Relaxed surfaces of CdGa2Te4 (I-4)

Miller indices refer to the conventional cell with roughly a = 6.2 Å, c = 11.8 Å. A slab's termination, or an adsorbate's site, needn't be the most stable one. Unless it was free, the lattice is the bulk crystal's, which may come from another functional.

A (101) slab (3 Cd, 6 Ga and 12 Te atoms), relaxed in r2SCAN+rVV10 with the first 7 atoms held:
21
Lattice="6.1663 0 0 -3.0831 6.6426 0 0 0 29.3838" pbc="T T F"
Te 1.53 6.015 12.652
Cd 3.083 3.781 13.403
Te 1.38 1.615 14.022
Ga 0 6.386 14.769
Te -1.53 4.435 15.668
Ga 0 2.349 16.134
Te 4.786 0.195 16.732
Te 4.372 2.152 7.035
Cd 5.809 0.329 8.429
Te 1.399 4.496 8.548
Ga 3.168 2.644 9.209
Te 1.644 0.719 10.31
Ga -0.013 5.192 10.632
Te -1.385 3.074 11.297
Te 1.499 3.148 18.169
Cd 3.133 0.985 18.851
Te -1.604 5.366 19.41
Ga 0.03 3.444 20.315
Ga 2.739 5.911 21.089
Te 4.616 1.542 21.259
Te 1.509 4.094 22.354

A (100) slab (4 Cd, 8 Ga and 16 Te atoms), relaxed in r2SCAN+rVV10:
28
Lattice="6.1663 0 0 0 11.7674 0 0 0 27.035" pbc="T T F"
Te 1.263 7.234 7.009
Te 4.696 10.395 7.299
Ga 0.034 8.742 8.627
Cd 2.736 6.409 9.104
Ga 3.45 11.313 9.27
Te 4.559 1.684 10.225
Te 1.435 4.248 10.433
Te 1.591 10.054 10.446
Te 4.74 7.583 10.588
Cd 6.165 0.063 11.947
Ga 6.15 5.843 11.946
Ga 3.079 2.955 12.029
Te 1.528 7.483 13.342
Te 4.793 4.271 13.54
Te 4.456 10.155 13.495
Te 1.555 1.6 13.693
Ga 0.004 8.839 15.006
Cd 3.085 5.947 15.088
Ga 3.1 11.727 15.089
Te 4.51 1.699 16.447
Te 1.492 4.17 16.589
Te 1.649 10.132 16.602
Te 4.69 7.568 16.81
Ga 5.799 5.429 17.765
Cd 0.347 0.525 17.931
Ga 3.049 2.858 18.408
Te 4.553 4.511 19.736
Te 1.82 1.35 20.026

A (101) slab (3 Cd, 6 Ga and 12 Te atoms), relaxed in r2SCAN+rVV10 with the first 9 atoms held:
21
Lattice="6.1663 0 0 -3.0831 6.6426 0 0 0 30.1463" pbc="T T F"
Cd 3.083 3.781 12.033
Te 1.38 1.615 12.652
Ga 0 6.386 13.398
Te -1.53 4.435 14.298
Ga 0 2.349 14.764
Te 4.786 0.195 15.361
Te 1.53 3.153 16.743
Cd 3.083 0.918 17.494
Te -1.703 5.395 18.114
Te 1.624 4.634 7.367
Te 1.458 0.5 8.463
Ga 2.712 2.684 8.568
Ga -0.053 5.24 9.254
Te -1.303 2.997 9.987
Te 1.49 5.997 11.303
Ga -0.006 3.486 18.819
Te 4.603 1.565 19.789
Ga 3.149 6.177 20.247
Te 1.726 3.954 20.817
Cd -0.037 5.607 21.922
Te 0.897 0.266 22.61

A (103) slab (4 Cd, 8 Ga and 16 Te atoms), relaxed in r2SCAN+rVV10 with the first 11 atoms held:
28
Lattice="6.1663 0 0 -3.0831 10.9622 0 0 0 26.9807" pbc="T T F"
Ga 0 3.158 11.055
Te 4.637 5.198 11.69
Ga 0 7.338 11.882
Te -1.703 9.333 12.167
Cd 3.083 0.557 12.709
Te 1.53 2.869 13.171
Te 1.703 6.751 13.809
Ga 3.083 8.917 14.364
Te 1.554 10.957 14.999
Ga 0 2.136 15.192
Te 4.463 4.13 15.477
Te -1.484 6.24 7.015
Te -1.445 10.474 7.74
Ga -0.444 8.159 8.203
Te 1.395 3.518 8.804
Ga 2.766 1.337 9.078
Cd 3.189 5.718 9.3
Te 1.532 8.049 9.862
Te 4.863 0.908 10.493
Cd 0.008 6.254 16.063
Te -1.516 8.634 16.467
Te 1.71 1.582 17.104
Ga 3.176 3.732 17.783
Ga 2.687 8.04 18.066
Te 1.534 5.753 18.369
Cd 5.687 1.205 18.855
Te 1.5 9.722 19.429
Te 4.49 3.41 19.911

A (102) slab (5 Cd, 10 Ga and 20 Te atoms), relaxed in r2SCAN+rVV10 with the first 7 atoms held:
35
Lattice="6.1663 0 0 0 17.046 0 0 0 23.2445" pbc="T T F"
Te 4.786 1.829 11.447
Te 4.463 10.335 11.463
Ga 0 4.062 11.571
Ga 0 8.323 11.571
Cd 0 12.585 11.571
Te 4.613 14.942 11.575
Te 4.637 6.186 11.798
Te 4.822 10.618 6.77
Te 4.195 2.153 7.036
Te 4.642 6.347 7.018
Te 4.55 14.724 7.234
Ga 5.716 8.433 7.796
Cd 5.817 0.179 7.862
Ga 5.902 12.604 7.86
Ga 3.127 2.113 9.349
Te 1.323 4.031 9.297
Cd 3.139 6.218 9.345
Te 1.814 12.48 9.359
Ga 3.061 14.808 9.444
Te 1.514 8.649 9.451
Te 1.615 16.942 9.754
Te 1.458 16.637 13.468
Te 1.698 8.16 13.562
Cd 3.082 1.869 13.692
Te 1.602 4.255 13.697
Ga 3.086 14.485 13.71
Ga 3.126 10.407 13.788
Te 1.462 12.474 13.98
Ga 5.794 16.628 15.213
Cd 5.701 8.108 15.35
Ga 5.871 4.004 15.407
Te 4.53 14.565 15.872
Te 4.379 10.396 15.982
Te 4.707 1.763 16.089
Te 4.757 5.828 16.613

A (110) slab (4 Cd, 8 Ga and 16 Te atoms), relaxed in r2SCAN+rVV10 with the first 14 atoms held:
28
Lattice="7.3232 0 0 -2.1311 7.0063 0 0 0 29.8688" pbc="T T F"
Te 0.061 2.821 11.55
Cd 0 0 11.656
Ga 2.596 3.503 11.656
Te 2.511 6.127 11.761
Te 3.843 2.447 13.713
Ga -1.066 3.503 13.836
Te -0.758 6.12 13.958
Te 2.657 6.324 15.91
Ga 0 0 16.016
Cd 2.596 3.503 16.016
Te -0.085 2.624 16.121
Te -0.884 5.951 18.074
Ga 3.662 0 18.196
Te 3.969 2.617 18.319
Te -0.019 2.48 6.47
Te 2.566 6.318 7.183
Ga 7.037 0.365 7.754
Cd 2.102 3.555 7.768
Te -0.961 5.902 9.272
Ga 1.458 6.999 9.514
Te 3.959 2.61 9.55
Te 0.085 2.712 20.13
Ga 2.579 3.487 20.42
Te 2.508 6.122 20.457
Cd -2.086 6.918 20.552
Ga 5.923 3.829 21.985
Te 3.763 2.575 22.521
Te -0.787 6.082 22.847
